Relaxed structures: NaLaOsH6

In NaLaOsH6, one Na atom in 8 was replaced by Mg, Ca or Ba. All runs used one cell of 72 atoms, in which the atoms and the lattice relaxed.

NaLaOsH6 (F-43m), relaxed in PBEsol:
{"group": "F-43m", "cell": {"a": 7.261}, "sites": [["H", "24g", 0.0133, 0.25, 0.75], ["La", "4b", 0, 0, 0.5], ["Na", "4a", 0, 0, 0], ["Os", "4d", 0.25, 0.25, 0.75]]}

NaLaOsH6 (F-43m), relaxed in r2SCAN+D3(BJ):
{"group": "F-43m", "cell": {"a": 7.281}, "sites": [["H", "24g", 0.0147, 0.25, 0.75], ["La", "4b", 0, 0, 0.5], ["Na", "4a", 0, 0, 0], ["Os", "4d", 0.25, 0.25, 0.75]]}

NaLaOsH6 (F-43m), relaxed in r2SCAN0:
{"group": "F-43m", "cell": {"a": 7.305}, "sites": [["H", "24g", 0.016, 0.25, 0.75], ["La", "4b", 0, 0, 0.5], ["Na", "4a", 0, 0, 0], ["Os", "4d", 0.25, 0.25, 0.75]]}

NaLaOsH6 (F-43m), relaxed in HSE06:
{"group": "F-43m", "cell": {"a": 7.311}, "sites": [["H", "24g", 0.0154, 0.25, 0.75], ["La", "4b", 0, 0, 0.5], ["Na", "4a", 0, 0, 0], ["Os", "4d", 0.25, 0.25, 0.75]]}

Mg substituting for Na in NaLaOsH6 (F-43m), 1 in 8, relaxed in r2SCAN:
{"group": "F-43m", "cell": {"a": 14.628}, "sites": [["H", "48h", 0.0039, 0.1216, 0.1216], ["H", "48h", 0.0077, 0.1251, 0.6251], ["H", "48h", 0.124, 0.124, 0.2385], ["H", "48h", 0.1251, 0.1251, 0.7424], ["La", "4c", 0.25, 0.25, 0.25], ["La", "4d", 0.25, 0.25, 0.75], ["La", "24f", 0, 0, 0.2524], ["Mg", "4a", 0, 0, 0], ["Na", "4b", 0, 0, 0.5], ["Na", "24g", 0.0017, 0.25, 0.75], ["Os", "16e", 0.1208, 0.1208, 0.1208], ["Os", "16e", 0.1251, 0.1251, 0.6251]]}

Mg substituting for Na in NaLaOsH6 (F-43m), 1 in 8, relaxed in PBEsol:
{"group": "F-43m", "cell": {"a": 14.489}, "sites": [["H", "48h", 0.0025, 0.1219, 0.1219], ["H", "48h", 0.0063, 0.125, 0.625], ["H", "48h", 0.1242, 0.1242, 0.24], ["H", "48h", 0.1251, 0.1251, 0.7438], ["La", "4c", 0.25, 0.25, 0.25], ["La", "4d", 0.25, 0.25, 0.75], ["La", "24f", 0, 0, 0.2522], ["Mg", "4a", 0, 0, 0], ["Na", "4b", 0, 0, 0.5], ["Na", "24g", 0.0015, 0.25, 0.75], ["Os", "16e", 0.121, 0.121, 0.121], ["Os", "16e", 0.1251, 0.1251, 0.6251]]}

Mg substituting for Na in NaLaOsH6 (F-43m), 1 in 8, relaxed in r2SCAN+D3(BJ):
{"group": "F-43m", "cell": {"a": 14.535}, "sites": [["H", "48h", 0.0033, 0.1216, 0.1216], ["H", "48h", 0.007, 0.1252, 0.6252], ["H", "48h", 0.1241, 0.1241, 0.2392], ["H", "48h", 0.1251, 0.1251, 0.7431], ["La", "4c", 0.25, 0.25, 0.25], ["La", "4d", 0.25, 0.25, 0.75], ["La", "24f", 0, 0, 0.2524], ["Mg", "4a", 0, 0, 0], ["Na", "4b", 0, 0, 0.5], ["Na", "24g", 0.0015, 0.25, 0.75], ["Os", "16e", 0.1209, 0.1209, 0.1209], ["Os", "16e", 0.1251, 0.1251, 0.6251]]}

Mg substituting for Na in NaLaOsH6 (F-43m), 1 in 8, relaxed in HSE06:
{"group": "F-43m", "cell": {"a": 14.59}, "sites": [["H", "48h", 0.0035, 0.1216, 0.1216], ["H", "48h", 0.0074, 0.1252, 0.6252], ["H", "48h", 0.124, 0.124, 0.2388], ["H", "48h", 0.1251, 0.1251, 0.7427], ["La", "4c", 0.25, 0.25, 0.25], ["La", "4d", 0.25, 0.25, 0.75], ["La", "24f", 0, 0, 0.2524], ["Mg", "4a", 0, 0, 0], ["Na", "4b", 0, 0, 0.5], ["Na", "24g", 0.0018, 0.25, 0.75], ["Os", "16e", 0.1208, 0.1208, 0.1208], ["Os", "16e", 0.1251, 0.1251, 0.6251]]}

Ca substituting for Na in NaLaOsH6 (F-43m), 1 in 8, spin-polarized, relaxed in r2SCAN:
{"group": "F-43m", "cell": {"a": 14.686}, "sites": [["Ca", "4a", 0, 0, 0], ["H", "48h", 0.006, 0.123, 0.123], ["H", "48h", 0.0079, 0.125, 0.625], ["H", "48h", 0.1244, 0.1244, 0.2401], ["H", "48h", 0.1251, 0.1251, 0.7417], ["La", "4c", 0.25, 0.25, 0.25], ["La", "4d", 0.25, 0.25, 0.75], ["La", "24f", 0, 0, 0.2538], ["Na", "4b", 0, 0, 0.5], ["Na", "24g", 0.0009, 0.25, 0.75], ["Os", "16e", 0.1231, 0.1231, 0.1231], ["Os", "16e", 0.1249, 0.1249, 0.6249]]}

Ca substituting for Na in NaLaOsH6 (F-43m), 1 in 8, spin-polarized, relaxed in PBEsol:
{"group": "F-43m", "cell": {"a": 14.546}, "sites": [["Ca", "4a", 0, 0, 0], ["H", "48h", 0.0045, 0.123, 0.123], ["H", "48h", 0.0066, 0.125, 0.625], ["H", "48h", 0.1245, 0.1245, 0.2414], ["H", "48h", 0.1251, 0.1251, 0.7432], ["La", "4c", 0.25, 0.25, 0.25], ["La", "4d", 0.25, 0.25, 0.75], ["La", "24f", 0, 0, 0.2537], ["Na", "4b", 0, 0, 0.5], ["Na", "24g", 0.0009, 0.25, 0.75], ["Os", "16e", 0.123, 0.123, 0.123], ["Os", "16e", 0.125, 0.125, 0.625]]}

Ca substituting for Na in NaLaOsH6 (F-43m), 1 in 8, spin-polarized, relaxed in r2SCAN+D3(BJ) (doubtful):
{"group": "F-43m", "cell": {"a": 14.593}, "sites": [["Ca", "4a", 0, 0, 0], ["H", "48h", 0.0054, 0.1231, 0.1231], ["H", "48h", 0.0073, 0.125, 0.625], ["H", "48h", 0.1245, 0.1245, 0.2409], ["H", "48h", 0.1251, 0.1251, 0.7424], ["La", "4c", 0.25, 0.25, 0.25], ["La", "4d", 0.25, 0.25, 0.75], ["La", "24f", 0, 0, 0.2538], ["Na", "4b", 0, 0, 0.5], ["Na", "24g", 0.0008, 0.25, 0.75], ["Os", "16e", 0.1232, 0.1232, 0.1232], ["Os", "16e", 0.125, 0.125, 0.625]]}

Ba substituting for Na in NaLaOsH6 (F-43m), 1 in 8, spin-polarized, relaxed in r2SCAN:
{"group": "F-43m", "cell": {"a": 14.789}, "sites": [["Ba", "4a", 0, 0, 0], ["H", "48h", 0.0083, 0.1247, 0.6247], ["H", "48h", 0.0105, 0.1299, 0.1299], ["H", "48h", 0.1251, 0.1251, 0.7406], ["H", "48h", 0.1254, 0.1254, 0.2431], ["La", "4c", 0.25, 0.25, 0.25], ["La", "4d", 0.25, 0.25, 0.75], ["La", "24f", 0, 0, 0.2554], ["Na", "4b", 0, 0, 0.5], ["Na", "24g", 0.0004, 0.25, 0.25], ["Os", "16e", 0.1245, 0.1245, 0.6245], ["Os", "16e", 0.1272, 0.1272, 0.1272]]}

Ba substituting for Na in NaLaOsH6 (F-43m), 1 in 8, spin-polarized, relaxed in PBEsol:
{"group": "F-43m", "cell": {"a": 14.644}, "sites": [["Ba", "4a", 0, 0, 0], ["H", "48h", 0.0069, 0.1248, 0.6248], ["H", "48h", 0.009, 0.1299, 0.1299], ["H", "48h", 0.1251, 0.1251, 0.742], ["H", "48h", 0.1252, 0.1252, 0.2445], ["La", "4c", 0.25, 0.25, 0.25], ["La", "4d", 0.25, 0.25, 0.75], ["La", "24f", 0, 0, 0.2551], ["Na", "4b", 0, 0, 0.5], ["Na", "24g", 0.0001, 0.25, 0.25], ["Os", "16e", 0.1246, 0.1246, 0.6246], ["Os", "16e", 0.1271, 0.1271, 0.1271]]}

Ba substituting for Na in NaLaOsH6 (F-43m), 1 in 8, spin-polarized, relaxed in r2SCAN+D3(BJ) (doubtful):
{"group": "F-43m", "cell": {"a": 14.694}, "sites": [["Ba", "4a", 0, 0, 0], ["H", "48h", 0.0077, 0.1247, 0.6247], ["H", "48h", 0.0099, 0.1302, 0.1302], ["H", "48h", 0.1251, 0.1251, 0.7413], ["H", "48h", 0.1253, 0.1253, 0.2439], ["La", "4c", 0.25, 0.25, 0.25], ["La", "4d", 0.25, 0.25, 0.75], ["La", "24f", 0, 0, 0.2552], ["Na", "4b", 0, 0, 0.5], ["Na", "24g", 0.0003, 0.25, 0.25], ["Os", "16e", 0.1246, 0.1246, 0.6246], ["Os", "16e", 0.1273, 0.1273, 0.1273]]}
